Relaxed surfaces of BiSe2Li (P3m1)

Miller indices refer to the conventional cell with roughly a = 4.2 Å, c = 6.8 Å. A slab's termination, or an adsorbate's site, needn't be the most stable one. Unless it was free, the lattice is the bulk crystal's, which may come from another functional.

A (11-20) slab (7 Bi, 7 Li and 14 Se atoms), relaxed in r2SCAN+rVV10:
28
Lattice="7.0109 0 0 0 7.1851 0 0 0 26.905" pbc="T T F"
Se 1.37 1.202 6.997
Bi 6.98 3.486 7.372
Se 5.085 6.062 7.361
Li 3.675 0.881 7.861
Bi 6.912 7.139 9.045
Se 5.217 2.502 9.247
Se 1.574 4.768 9.151
Li 4.161 4.901 9.353
Se 1.71 1.258 11.337
Bi 0.168 3.599 11.424
Se 5.268 6.031 11.422
Li 4.195 1.14 11.571
Bi 0.205 0.076 13.452
Se 5.327 2.469 13.452
Se 1.73 4.826 13.452
Li 4.282 4.863 13.452
Li 4.195 1.14 15.334
Bi 0.168 3.599 15.481
Se 5.268 6.031 15.483
Se 1.71 1.258 15.568
Li 4.161 4.901 17.552
Se 5.217 2.502 17.658
Se 1.574 4.768 17.754
Bi 6.912 7.139 17.86
Li 3.675 0.881 19.044
Bi 6.98 3.486 19.533
Se 5.085 6.062 19.544
Se 1.37 1.202 19.908

A (01-11) slab (5 Bi, 5 Li and 10 Se atoms), relaxed in r2SCAN+rVV10 with the first 6 atoms held:
20
Lattice="4.1483 0 0 -2.0742 7.8778 0 0 0 28.4081" pbc="T T F"
Se 0 3.598 11.586
Li 2.074 7.499 13.624
Se 2.074 1.086 14.219
Bi 0 3.288 14.437
Se 2.074 5.237 14.784
Li 2.074 1.259 16.822
Li 2.069 4.31 7.784
Se -0.006 5.706 7.79
Bi 2.071 7.802 8.178
Se 2.072 1.904 8.405
Li -0.003 5.793 10.322
Se 2.071 7.272 10.861
Bi 2.073 1.722 11.301
Se -0.001 2.677 17.312
Bi 2.076 4.846 17.846
Se 0.002 6.859 18.101
Li 0.007 2.812 20.092
Se 2.081 4.269 20.502
Bi 0.01 6.724 20.849
Se 0.01 0.592 21.294
